Relaxed structures from a DFT study of these cases:
- a 2-atom Ti cluster on bare ZrN(100)
- a single Ti adatom on bare ZrN(100)
- a 3-atom Ti cluster on bare ZrN(100)
- a 4-atom Ti cluster on bare ZrN(100)
- a 5-atom Ti cluster on bare ZrN(100)
- a 6-atom Ti cluster on bare ZrN(100)

They can include metastable forms and reference structures, such as a clean host or a free molecule. Learned potentials proposed many of the starting structures, and made any amorphous part.

A slab (N52Ti5Zr52, net moment 1.4 μB), relaxed in r2SCAN+rVV10 with the first 52 atoms held:
109
Lattice="11.6696 0 0 0 11.6696 0 0 0 25.4" pbc="T T F"
N 0 0 2
Zr 2.244 0.449 2
N 4.488 0.898 2
Zr 6.732 1.346 2
N 8.977 1.795 2
Zr 11.221 2.244 2
N 1.795 2.693 2
Zr 4.04 3.142 2
N 6.284 3.591 2
Zr 8.528 4.04 2
N 10.772 4.488 2
Zr 1.346 4.937 2
N 3.591 5.386 2
Zr 5.835 5.835 2
N 8.079 6.284 2
Zr 10.323 6.732 2
N 0.898 7.181 2
Zr 3.142 7.63 2
N 5.386 8.079 2
Zr 7.63 8.528 2
N 9.874 8.977 2
Zr 0.449 9.425 2
N 2.693 9.874 2
Zr 4.937 10.323 2
N 7.181 10.772 2
Zr 9.425 11.221 2
Zr 0 0 4.289
N 2.244 0.449 4.289
Zr 4.488 0.898 4.289
N 6.732 1.346 4.289
Zr 8.977 1.795 4.289
N 11.221 2.244 4.289
Zr 1.795 2.693 4.289
N 4.04 3.142 4.289
Zr 6.284 3.591 4.289
N 8.528 4.04 4.289
Zr 10.772 4.488 4.289
N 1.346 4.937 4.289
Zr 3.591 5.386 4.289
N 5.835 5.835 4.289
Zr 8.079 6.284 4.289
N 10.323 6.732 4.289
Zr 0.898 7.181 4.289
N 3.142 7.63 4.289
Zr 5.386 8.079 4.289
N 7.63 8.528 4.289
Zr 9.874 8.977 4.289
N 0.449 9.425 4.289
Zr 2.693 9.874 4.289
N 4.937 10.323 4.289
Zr 7.181 10.772 4.289
N 9.425 11.221 4.289
N 11.668 0.002 6.605
Zr 2.228 0.438 6.564
N 4.483 0.895 6.606
Zr 6.744 1.33 6.564
N 8.977 1.791 6.63
Zr 11.213 2.241 6.576
N 1.793 2.698 6.606
Zr 4.04 3.142 6.558
N 6.286 3.586 6.606
Zr 8.536 4.043 6.575
N 10.771 4.493 6.63
Zr 1.335 4.953 6.564
N 3.596 5.388 6.606
Zr 5.851 5.846 6.564
N 8.08 6.281 6.605
Zr 10.32 6.738 6.65
N 0.9 7.183 6.605
Zr 3.139 7.638 6.576
N 5.391 8.08 6.63
Zr 7.635 8.531 6.649
N 9.874 8.977 6.571
Zr 0.444 9.422 6.649
N 2.688 9.874 6.629
Zr 4.94 10.316 6.576
N 7.179 10.771 6.605
Zr 9.429 11.216 6.65
Zr 4.463 0.92 8.768
Zr 1.818 2.718 8.768
Zr 6.261 3.565 8.768
Zr 3.616 5.363 8.768
Zr 0.06 0.095 8.877
N 2.262 0.486 8.877
N 6.695 1.365 8.876
Zr 8.958 1.837 8.858
N 11.248 2.271 8.896
N 4.039 3.142 8.914
N 8.501 4.012 8.896
Zr 10.791 4.447 8.858
N 1.384 4.919 8.876
N 5.817 5.798 8.877
Zr 8.018 6.189 8.876
N 10.326 6.725 8.871
Zr 0.992 7.12 8.876
N 3.169 7.603 8.896
Zr 5.344 8.06 8.857
N 7.622 8.525 8.87
Zr 9.874 8.976 8.89
N 0.457 9.428 8.87
Zr 2.735 9.893 8.857
N 4.91 10.35 8.896
Zr 7.087 10.833 8.876
N 9.423 11.228 8.871
Ti 10.311 6.804 10.844
Ti 7.697 8.54 10.843
Ti 0.383 9.413 10.843
Ti 9.438 11.15 10.844
Ti 9.875 8.976 11.893

A slab (N52Ti5Zr52, net moment 2.3 μB), relaxed in RPBE with the first 52 atoms held:
109
Lattice="11.6696 0 0 0 11.6696 0 0 0 25.4" pbc="T T F"
N 0 0 2
Zr 2.244 0.449 2
N 4.488 0.898 2
Zr 6.732 1.346 2
N 8.977 1.795 2
Zr 11.221 2.244 2
N 1.795 2.693 2
Zr 4.04 3.142 2
N 6.284 3.591 2
Zr 8.528 4.04 2
N 10.772 4.488 2
Zr 1.346 4.937 2
N 3.591 5.386 2
Zr 5.835 5.835 2
N 8.079 6.284 2
Zr 10.323 6.732 2
N 0.898 7.181 2
Zr 3.142 7.63 2
N 5.386 8.079 2
Zr 7.63 8.528 2
N 9.874 8.977 2
Zr 0.449 9.425 2
N 2.693 9.874 2
Zr 4.937 10.323 2
N 7.181 10.772 2
Zr 9.425 11.221 2
Zr 0 0 4.289
N 2.244 0.449 4.289
Zr 4.488 0.898 4.289
N 6.732 1.346 4.289
Zr 8.977 1.795 4.289
N 11.221 2.244 4.289
Zr 1.795 2.693 4.289
N 4.04 3.142 4.289
Zr 6.284 3.591 4.289
N 8.528 4.04 4.289
Zr 10.772 4.488 4.289
N 1.346 4.937 4.289
Zr 3.591 5.386 4.289
N 5.835 5.835 4.289
Zr 8.079 6.284 4.289
N 10.323 6.732 4.289
Zr 0.898 7.181 4.289
N 3.142 7.63 4.289
Zr 5.386 8.079 4.289
N 7.63 8.528 4.289
Zr 9.874 8.977 4.289
N 0.449 9.425 4.289
Zr 2.693 9.874 4.289
N 4.937 10.323 4.289
Zr 7.181 10.772 4.289
N 9.425 11.221 4.289
N 2.693 9.877 6.538
N 0 0.006 6.621
Zr 6.737 1.329 6.61
Zr 11.222 2.229 6.596
Zr 4.045 3.139 6.615
N 6.285 3.587 6.632
Zr 8.528 4.023 6.602
N 10.773 4.485 6.629
Zr 1.35 4.952 6.616
Zr 5.823 5.848 6.605
N 8.077 6.282 6.632
Zr 10.329 6.742 6.599
Zr 7.624 8.542 6.611
N 9.866 8.971 6.646
Zr 2.249 0.441 6.679
N 4.495 0.905 6.66
N 8.979 1.789 6.667
N 1.796 2.697 6.659
N 3.589 5.392 6.662
N 0.894 7.181 6.655
Zr 3.133 7.646 6.691
N 5.386 8.077 6.653
Zr 0.432 9.426 6.659
Zr 4.956 10.327 6.677
N 7.186 10.771 6.677
Zr 9.426 11.214 6.721
Zr 6.295 3.611 8.824
Zr 10.759 4.479 8.82
Zr 8.077 6.235 8.816
Zr 2.691 9.885 8.809
Zr 0.009 0.085 8.936
N 6.737 1.387 8.921
Zr 8.969 1.855 8.911
N 11.238 2.295 8.925
Zr 1.793 2.753 8.858
Zr 3.607 5.357 8.869
N 7.631 8.463 8.912
Zr 9.825 8.883 8.932
N 0.421 9.419 8.867
N 4.963 10.333 8.915
N 2.248 0.487 9.029
Zr 4.517 0.965 8.959
N 4.055 3.167 9.001
N 8.53 4.034 9.012
N 1.338 4.928 9.003
N 5.843 5.823 8.99
N 10.298 6.692 8.955
Zr 0.861 7.115 8.953
N 3.123 7.626 9.035
Zr 5.432 8.028 8.95
Zr 7.193 10.783 8.982
N 9.441 11.213 8.971
Ti 0.483 9.54 10.854
Ti 4.782 10.281 10.897
Ti 9.632 11.104 10.934
Ti 3.005 8.32 11.015
Ti 2.345 11.442 11.04

A slab (N52Ti5Zr52, net moment 1.7 μB), relaxed in PBEsol with the first 52 atoms held:
109
Lattice="11.6696 0 0 0 11.6696 0 0 0 25.4" pbc="T T F"
N 0 0 2
Zr 2.244 0.449 2
N 4.488 0.898 2
Zr 6.732 1.346 2
N 8.977 1.795 2
Zr 11.221 2.244 2
N 1.795 2.693 2
Zr 4.04 3.142 2
N 6.284 3.591 2
Zr 8.528 4.04 2
N 10.772 4.488 2
Zr 1.346 4.937 2
N 3.591 5.386 2
Zr 5.835 5.835 2
N 8.079 6.284 2
Zr 10.323 6.732 2
N 0.898 7.181 2
Zr 3.142 7.63 2
N 5.386 8.079 2
Zr 7.63 8.528 2
N 9.874 8.977 2
Zr 0.449 9.425 2
N 2.693 9.874 2
Zr 4.937 10.323 2
N 7.181 10.772 2
Zr 9.425 11.221 2
Zr 0 0 4.289
N 2.244 0.449 4.289
Zr 4.488 0.898 4.289
N 6.732 1.346 4.289
Zr 8.977 1.795 4.289
N 11.221 2.244 4.289
Zr 1.795 2.693 4.289
N 4.04 3.142 4.289
Zr 6.284 3.591 4.289
N 8.528 4.04 4.289
Zr 10.772 4.488 4.289
N 1.346 4.937 4.289
Zr 3.591 5.386 4.289
N 5.835 5.835 4.289
Zr 8.079 6.284 4.289
N 10.323 6.732 4.289
Zr 0.898 7.181 4.289
N 3.142 7.63 4.289
Zr 5.386 8.079 4.289
N 7.63 8.528 4.289
Zr 9.874 8.977 4.289
N 0.449 9.425 4.289
Zr 2.693 9.874 4.289
N 4.937 10.323 4.289
Zr 7.181 10.772 4.289
N 9.425 11.221 4.289
Zr 11.222 2.227 6.542
Zr 8.528 4.023 6.542
Zr 5.822 5.849 6.545
Zr 10.329 6.744 6.543
N 2.693 9.877 6.472
N 0 0.006 6.553
Zr 2.25 0.442 6.612
N 4.497 0.907 6.597
Zr 6.738 1.329 6.551
N 8.98 1.792 6.604
N 1.797 2.7 6.599
Zr 4.045 3.139 6.553
N 6.286 3.589 6.579
N 10.771 4.486 6.575
Zr 1.349 4.952 6.554
N 3.59 5.389 6.602
N 8.076 6.279 6.579
N 0.892 7.178 6.592
Zr 3.133 7.645 6.623
N 5.388 8.076 6.591
Zr 7.623 8.543 6.553
N 9.864 8.969 6.582
Zr 0.431 9.427 6.588
Zr 4.956 10.327 6.604
N 7.186 10.77 6.617
Zr 9.427 11.212 6.641
Zr 6.294 3.61 8.724
Zr 10.761 4.477 8.721
Zr 8.076 6.241 8.719
Zr 2.689 9.886 8.685
Zr 0.011 0.088 8.816
Zr 4.521 0.966 8.837
N 6.735 1.388 8.82
Zr 8.968 1.852 8.795
N 11.239 2.301 8.825
Zr 1.79 2.756 8.754
Zr 3.607 5.357 8.764
N 10.298 6.693 8.845
Zr 0.858 7.114 8.828
Zr 5.435 8.031 8.829
N 7.629 8.459 8.813
Zr 9.823 8.883 8.817
N 0.425 9.42 8.766
N 4.958 10.333 8.813
N 2.251 0.481 8.917
N 4.055 3.169 8.879
N 8.53 4.033 8.884
N 1.339 4.929 8.883
N 5.843 5.823 8.871
N 3.119 7.635 8.926
Zr 7.19 10.782 8.856
N 9.445 11.211 8.861
Ti 0.503 9.561 10.697
Ti 4.738 10.274 10.744
Ti 3.002 8.322 10.834
Ti 9.656 11.106 10.758
Ti 2.344 11.451 10.849

A slab (N52Ti5Zr52, net moment 0.5 μB), relaxed in RPBE with the first 52 atoms held:
109
Lattice="11.6696 0 0 0 11.6696 0 0 0 25.4" pbc="T T F"
N 0 0 2
Zr 2.244 0.449 2
N 4.488 0.898 2
Zr 6.732 1.346 2
N 8.977 1.795 2
Zr 11.221 2.244 2
N 1.795 2.693 2
Zr 4.04 3.142 2
N 6.284 3.591 2
Zr 8.528 4.04 2
N 10.772 4.488 2
Zr 1.346 4.937 2
N 3.591 5.386 2
Zr 5.835 5.835 2
N 8.079 6.284 2
Zr 10.323 6.732 2
N 0.898 7.181 2
Zr 3.142 7.63 2
N 5.386 8.079 2
Zr 7.63 8.528 2
N 9.874 8.977 2
Zr 0.449 9.425 2
N 2.693 9.874 2
Zr 4.937 10.323 2
N 7.181 10.772 2
Zr 9.425 11.221 2
Zr 0 0 4.289
N 2.244 0.449 4.289
Zr 4.488 0.898 4.289
N 6.732 1.346 4.289
Zr 8.977 1.795 4.289
N 11.221 2.244 4.289
Zr 1.795 2.693 4.289
N 4.04 3.142 4.289
Zr 6.284 3.591 4.289
N 8.528 4.04 4.289
Zr 10.772 4.488 4.289
N 1.346 4.937 4.289
Zr 3.591 5.386 4.289
N 5.835 5.835 4.289
Zr 8.079 6.284 4.289
N 10.323 6.732 4.289
Zr 0.898 7.181 4.289
N 3.142 7.63 4.289
Zr 5.386 8.079 4.289
N 7.63 8.528 4.289
Zr 9.874 8.977 4.289
N 0.449 9.425 4.289
Zr 2.693 9.874 4.289
N 4.937 10.323 4.289
Zr 7.181 10.772 4.289
N 9.425 11.221 4.289
N 11.668 0.001 6.639
Zr 2.228 0.44 6.602
N 4.482 0.896 6.631
Zr 6.742 1.33 6.602
Zr 11.216 2.241 6.615
N 1.794 2.699 6.631
Zr 4.04 3.142 6.595
N 6.285 3.585 6.631
Zr 8.533 4.043 6.615
Zr 1.337 4.953 6.602
N 3.597 5.387 6.63
Zr 5.851 5.844 6.602
N 8.081 6.282 6.639
N 0.899 7.183 6.639
Zr 3.138 7.635 6.615
N 9.874 8.977 6.608
Zr 4.941 10.318 6.615
N 7.18 10.77 6.639
N 8.977 1.791 6.654
N 10.772 4.493 6.654
Zr 10.32 6.739 6.695
N 5.391 8.079 6.654
Zr 7.636 8.531 6.695
Zr 0.443 9.422 6.695
N 2.688 9.874 6.654
Zr 9.429 11.215 6.695
Zr 4.464 0.921 8.819
Zr 1.818 2.717 8.819
Zr 6.261 3.567 8.819
Zr 3.615 5.363 8.819
Zr 0.063 0.096 8.937
Zr 8.957 1.84 8.894
Zr 10.791 4.443 8.894
Zr 8.016 6.188 8.937
Zr 0.994 7.118 8.937
Zr 5.341 8.06 8.894
Zr 2.738 9.893 8.894
Zr 7.085 10.835 8.937
N 2.264 0.484 8.961
N 6.697 1.366 8.961
N 11.246 2.27 8.986
N 4.039 3.142 8.991
N 8.502 4.014 8.986
N 1.382 4.918 8.962
N 5.815 5.8 8.962
N 10.326 6.723 8.952
N 3.167 7.605 8.986
N 7.621 8.525 8.952
Zr 9.874 8.977 8.957
N 0.458 9.428 8.952
N 4.912 10.349 8.985
N 9.423 11.23 8.952
Ti 10.312 6.791 10.947
Ti 7.686 8.538 10.946
Ti 0.392 9.415 10.946
Ti 9.435 11.162 10.947
Ti 9.874 8.976 11.98

A slab (N52Ti5Zr52), relaxed in PBEsol with the first 52 atoms held:
109
Lattice="11.6696 0 0 0 11.6696 0 0 0 25.4" pbc="T T F"
N 0 0 2
Zr 2.244 0.449 2
N 4.488 0.898 2
Zr 6.732 1.346 2
N 8.977 1.795 2
Zr 11.221 2.244 2
N 1.795 2.693 2
Zr 4.04 3.142 2
N 6.284 3.591 2
Zr 8.528 4.04 2
N 10.772 4.488 2
Zr 1.346 4.937 2
N 3.591 5.386 2
Zr 5.835 5.835 2
N 8.079 6.284 2
Zr 10.323 6.732 2
N 0.898 7.181 2
Zr 3.142 7.63 2
N 5.386 8.079 2
Zr 7.63 8.528 2
N 9.874 8.977 2
Zr 0.449 9.425 2
N 2.693 9.874 2
Zr 4.937 10.323 2
N 7.181 10.772 2
Zr 9.425 11.221 2
Zr 0 0 4.289
N 2.244 0.449 4.289
Zr 4.488 0.898 4.289
N 6.732 1.346 4.289
Zr 8.977 1.795 4.289
N 11.221 2.244 4.289
Zr 1.795 2.693 4.289
N 4.04 3.142 4.289
Zr 6.284 3.591 4.289
N 8.528 4.04 4.289
Zr 10.772 4.488 4.289
N 1.346 4.937 4.289
Zr 3.591 5.386 4.289
N 5.835 5.835 4.289
Zr 8.079 6.284 4.289
N 10.323 6.732 4.289
Zr 0.898 7.181 4.289
N 3.142 7.63 4.289
Zr 5.386 8.079 4.289
N 7.63 8.528 4.289
Zr 9.874 8.977 4.289
N 0.449 9.425 4.289
Zr 2.693 9.874 4.289
N 4.937 10.323 4.289
Zr 7.181 10.772 4.289
N 9.425 11.221 4.289
Zr 2.228 0.441 6.545
Zr 6.74 1.331 6.545
Zr 4.04 3.142 6.537
Zr 1.339 4.953 6.545
Zr 5.851 5.843 6.545
N 9.874 8.977 6.535
N 0 0.004 6.578
N 4.482 0.898 6.576
N 8.977 1.793 6.595
Zr 11.218 2.24 6.554
N 1.796 2.699 6.576
N 6.283 3.585 6.576
Zr 8.531 4.043 6.554
N 10.772 4.491 6.595
N 3.597 5.385 6.576
N 8.079 6.28 6.578
Zr 10.321 6.738 6.618
N 0.901 7.181 6.578
Zr 3.138 7.633 6.554
N 5.388 8.079 6.595
Zr 7.635 8.53 6.618
Zr 0.444 9.423 6.617
N 2.691 9.874 6.595
Zr 4.941 10.32 6.554
N 7.177 10.772 6.578
Zr 9.428 11.216 6.618
Zr 4.465 0.917 8.722
Zr 1.815 2.717 8.722
Zr 6.264 3.567 8.722
Zr 3.614 5.367 8.722
Zr 0.062 0.097 8.818
Zr 8.959 1.841 8.779
Zr 10.79 4.443 8.78
Zr 8.016 6.187 8.818
N 10.325 6.732 8.839
Zr 0.994 7.119 8.818
Zr 5.34 8.062 8.78
N 7.629 8.526 8.839
Zr 9.874 8.977 8.809
N 0.45 9.427 8.839
Zr 2.738 9.892 8.78
Zr 7.085 10.835 8.818
N 9.424 11.222 8.839
N 2.262 0.484 8.852
N 6.698 1.365 8.852
N 11.245 2.271 8.87
N 4.04 3.142 8.868
N 8.504 4.013 8.87
N 1.381 4.919 8.852
N 5.817 5.8 8.852
N 3.168 7.606 8.871
N 4.911 10.347 8.87
Ti 10.305 6.827 10.789
Ti 7.724 8.545 10.79
Ti 0.355 9.409 10.789
Ti 9.443 11.127 10.79
Ti 9.874 8.977 11.728

A slab (N52Ti6Zr52, net moment 8.1 μB), relaxed in r2SCAN+rVV10 with the first 52 atoms held:
110
Lattice="11.6696 0 0 0 11.6696 0 0 0 25.4" pbc="T T F"
N 0 0 2
Zr 2.244 0.449 2
N 4.488 0.898 2
Zr 6.732 1.346 2
N 8.977 1.795 2
Zr 11.221 2.244 2
N 1.795 2.693 2
Zr 4.04 3.142 2
N 6.284 3.591 2
Zr 8.528 4.04 2
N 10.772 4.488 2
Zr 1.346 4.937 2
N 3.591 5.386 2
Zr 5.835 5.835 2
N 8.079 6.284 2
Zr 10.323 6.732 2
N 0.898 7.181 2
Zr 3.142 7.63 2
N 5.386 8.079 2
Zr 7.63 8.528 2
N 9.874 8.977 2
Zr 0.449 9.425 2
N 2.693 9.874 2
Zr 4.937 10.323 2
N 7.181 10.772 2
Zr 9.425 11.221 2
Zr 0 0 4.289
N 2.244 0.449 4.289
Zr 4.488 0.898 4.289
N 6.732 1.346 4.289
Zr 8.977 1.795 4.289
N 11.221 2.244 4.289
Zr 1.795 2.693 4.289
N 4.04 3.142 4.289
Zr 6.284 3.591 4.289
N 8.528 4.04 4.289
Zr 10.772 4.488 4.289
N 1.346 4.937 4.289
Zr 3.591 5.386 4.289
N 5.835 5.835 4.289
Zr 8.079 6.284 4.289
N 10.323 6.732 4.289
Zr 0.898 7.181 4.289
N 3.142 7.63 4.289
Zr 5.386 8.079 4.289
N 7.63 8.528 4.289
Zr 9.874 8.977 4.289
N 0.449 9.425 4.289
Zr 2.693 9.874 4.289
N 4.937 10.323 4.289
Zr 7.181 10.772 4.289
N 9.425 11.221 4.289
N 1.797 2.697 6.535
N 10.77 4.484 6.535
Zr 2.24 0.453 6.642
N 4.49 0.9 6.621
Zr 6.726 1.364 6.57
N 8.967 1.787 6.621
Zr 11.212 2.235 6.615
N 6.284 3.591 6.647
Zr 1.355 4.946 6.615
N 3.6 5.394 6.621
Zr 5.841 5.818 6.57
N 8.078 6.281 6.621
Zr 10.327 6.728 6.642
N 0.897 7.191 6.627
Zr 3.132 7.634 6.572
N 5.389 8.084 6.617
Zr 7.645 8.51 6.559
N 9.877 8.971 6.644
Zr 0.449 9.425 6.573
N 2.69 9.88 6.644
Zr 4.922 10.341 6.559
N 7.178 10.767 6.617
Zr 9.435 11.216 6.572
N 0.001 11.66 6.627
Zr 4.052 3.147 6.66
Zr 8.516 4.034 6.66
N 11.194 2.212 8.812
Zr 1.784 2.696 8.815
Zr 10.784 4.485 8.815
N 1.373 4.969 8.812
Zr 5.389 8.113 8.77
Zr 7.178 10.737 8.77
N 2.234 0.444 8.867
Zr 4.547 0.846 8.891
N 6.74 1.3 8.858
Zr 8.938 1.707 8.888
N 4.045 3.157 8.886
Zr 6.284 3.591 8.932
N 8.522 4.024 8.886
Zr 3.63 5.474 8.889
N 5.827 5.881 8.858
Zr 8.02 6.335 8.891
N 10.333 6.738 8.867
Zr 0.94 7.244 8.893
N 3.165 7.671 8.91
N 7.602 8.539 8.875
Zr 9.848 8.986 8.87
N 0.449 9.425 8.861
Zr 2.72 9.865 8.87
N 4.965 10.312 8.875
N 9.403 11.18 8.91
Zr 11.627 11.606 8.893
Ti 2.184 0.75 10.831
Ti 11.344 2.474 10.799
Ti 3.759 3.101 10.834
Ti 8.807 4.08 10.834
Ti 1.223 4.708 10.799
Ti 10.384 6.43 10.831

A slab (N52Ti6Zr52, net moment 2.7 μB), relaxed in r2SCAN+rVV10 with the first 52 atoms held:
110
Lattice="11.6696 0 0 0 11.6696 0 0 0 25.4" pbc="T T F"
N 0 0 2
Zr 2.244 0.449 2
N 4.488 0.898 2
Zr 6.732 1.346 2
N 8.977 1.795 2
Zr 11.221 2.244 2
N 1.795 2.693 2
Zr 4.04 3.142 2
N 6.284 3.591 2
Zr 8.528 4.04 2
N 10.772 4.488 2
Zr 1.346 4.937 2
N 3.591 5.386 2
Zr 5.835 5.835 2
N 8.079 6.284 2
Zr 10.323 6.732 2
N 0.898 7.181 2
Zr 3.142 7.63 2
N 5.386 8.079 2
Zr 7.63 8.528 2
N 9.874 8.977 2
Zr 0.449 9.425 2
N 2.693 9.874 2
Zr 4.937 10.323 2
N 7.181 10.772 2
Zr 9.425 11.221 2
Zr 0 0 4.289
N 2.244 0.449 4.289
Zr 4.488 0.898 4.289
N 6.732 1.346 4.289
Zr 8.977 1.795 4.289
N 11.221 2.244 4.289
Zr 1.795 2.693 4.289
N 4.04 3.142 4.289
Zr 6.284 3.591 4.289
N 8.528 4.04 4.289
Zr 10.772 4.488 4.289
N 1.346 4.937 4.289
Zr 3.591 5.386 4.289
N 5.835 5.835 4.289
Zr 8.079 6.284 4.289
N 10.323 6.732 4.289
Zr 0.898 7.181 4.289
N 3.142 7.63 4.289
Zr 5.386 8.079 4.289
N 7.63 8.528 4.289
Zr 9.874 8.977 4.289
N 0.449 9.425 4.289
Zr 2.693 9.874 4.289
N 4.937 10.323 4.289
Zr 7.181 10.772 4.289
N 9.425 11.221 4.289
N -0.001 0 6.63
Zr 2.239 0.463 6.551
N 4.49 0.905 6.634
Zr 6.735 1.367 6.565
N 8.973 1.79 6.617
Zr 11.216 2.247 6.644
N 1.796 2.689 6.58
N 6.284 3.594 6.634
N 10.772 4.487 6.579
Zr 1.348 4.933 6.636
N 3.594 5.389 6.604
Zr 5.841 5.82 6.57
N 8.079 6.284 6.617
N 0.898 7.179 6.615
Zr 3.126 7.618 6.558
N 5.385 8.082 6.606
Zr 7.648 8.516 6.557
N 9.876 8.97 6.633
Zr 0.438 9.416 6.571
N 2.69 9.879 6.606
Zr 4.937 10.341 6.559
N 7.182 10.773 6.611
Zr 9.428 11.22 6.571
Zr 4.039 3.149 6.671
Zr 8.527 4.039 6.662
Zr 10.332 6.723 6.652
N 2.25 0.391 8.818
N 6.725 1.306 8.845
N 1.358 4.94 8.833
Zr 5.379 8.126 8.761
Zr 2.708 9.889 8.765
Zr 7.167 10.752 8.77
Zr 4.508 0.844 8.852
Zr 8.929 1.705 8.887
N 11.216 2.224 8.871
Zr 1.83 2.585 8.868
N 4.039 3.158 8.918
Zr 6.28 3.579 8.908
N 8.527 4.036 8.885
Zr 10.781 4.485 8.905
Zr 3.644 5.476 8.871
N 5.831 5.897 8.852
Zr 8.001 6.349 8.88
N 10.333 6.733 8.879
Zr 0.95 7.272 8.885
N 3.169 7.673 8.875
N 7.598 8.549 8.871
Zr 9.856 9.009 8.86
N 0.474 9.444 8.897
N 4.936 10.33 8.924
N 9.397 11.192 8.898
Zr 0.005 11.608 8.851
Ti 1.419 4.832 10.806
Ti 11.255 2.321 10.871
Ti 3.749 3.266 10.877
Ti 8.592 4.043 10.868
Ti 10.343 6.66 10.865
Ti 10.833 4.457 11.937

A slab (N52Ti6Zr52, net moment 5 μB), relaxed in RPBE with the first 52 atoms held:
110
Lattice="11.6696 0 0 0 11.6696 0 0 0 25.4" pbc="T T F"
N 0 0 2
Zr 2.244 0.449 2
N 4.488 0.898 2
Zr 6.732 1.346 2
N 8.977 1.795 2
Zr 11.221 2.244 2
N 1.795 2.693 2
Zr 4.04 3.142 2
N 6.284 3.591 2
Zr 8.528 4.04 2
N 10.772 4.488 2
Zr 1.346 4.937 2
N 3.591 5.386 2
Zr 5.835 5.835 2
N 8.079 6.284 2
Zr 10.323 6.732 2
N 0.898 7.181 2
Zr 3.142 7.63 2
N 5.386 8.079 2
Zr 7.63 8.528 2
N 9.874 8.977 2
Zr 0.449 9.425 2
N 2.693 9.874 2
Zr 4.937 10.323 2
N 7.181 10.772 2
Zr 9.425 11.221 2
Zr 0 0 4.289
N 2.244 0.449 4.289
Zr 4.488 0.898 4.289
N 6.732 1.346 4.289
Zr 8.977 1.795 4.289
N 11.221 2.244 4.289
Zr 1.795 2.693 4.289
N 4.04 3.142 4.289
Zr 6.284 3.591 4.289
N 8.528 4.04 4.289
Zr 10.772 4.488 4.289
N 1.346 4.937 4.289
Zr 3.591 5.386 4.289
N 5.835 5.835 4.289
Zr 8.079 6.284 4.289
N 10.323 6.732 4.289
Zr 0.898 7.181 4.289
N 3.142 7.63 4.289
Zr 5.386 8.079 4.289
N 7.63 8.528 4.289
Zr 9.874 8.977 4.289
N 0.449 9.425 4.289
Zr 2.693 9.874 4.289
N 4.937 10.323 4.289
Zr 7.181 10.772 4.289
N 9.425 11.221 4.289
N 4.49 0.901 6.649
Zr 6.727 1.361 6.608
N 1.797 2.697 6.559
N 10.77 4.484 6.559
Zr 5.84 5.82 6.608
N 8.078 6.28 6.649
Zr 3.132 7.632 6.61
N 5.386 8.082 6.634
Zr 7.641 8.509 6.595
Zr 0.449 9.425 6.614
Zr 4.926 10.342 6.596
N 7.182 10.769 6.634
Zr 9.435 11.219 6.611
Zr 2.24 0.457 6.692
N 8.968 1.786 6.655
Zr 11.212 2.236 6.661
Zr 4.051 3.145 6.696
N 6.284 3.591 6.688
Zr 8.517 4.036 6.697
Zr 1.355 4.945 6.66
N 3.6 5.395 6.655
Zr 10.327 6.724 6.692
N 0.898 7.19 6.657
N 9.877 8.972 6.669
N 2.691 9.879 6.669
N 0 11.661 6.657
Zr 5.392 8.118 8.815
Zr 7.175 10.733 8.815
Zr 4.552 0.844 8.941
N 6.74 1.301 8.933
Zr 8.935 1.708 8.948
N 11.2 2.214 8.883
Zr 1.789 2.707 8.853
Zr 10.778 4.473 8.853
N 1.368 4.967 8.883
Zr 3.632 5.473 8.949
N 5.827 5.88 8.933
Zr 8.015 6.337 8.941
Zr 9.847 8.993 8.892
Zr 2.72 9.858 8.891
N 2.235 0.446 8.969
N 4.049 3.159 8.96
Zr 6.284 3.591 8.982
N 8.518 4.022 8.96
N 10.332 6.735 8.968
Zr 0.936 7.245 8.952
N 3.165 7.672 8.978
N 7.606 8.538 8.968
N 0.449 9.425 8.957
N 4.961 10.313 8.968
N 9.402 11.178 8.977
Zr 11.631 11.606 8.952
Ti 2.176 0.836 10.925
Ti 11.334 2.45 10.875
Ti 3.753 3.087 10.925
Ti 8.815 4.096 10.925
Ti 1.234 4.73 10.875
Ti 10.39 6.346 10.924
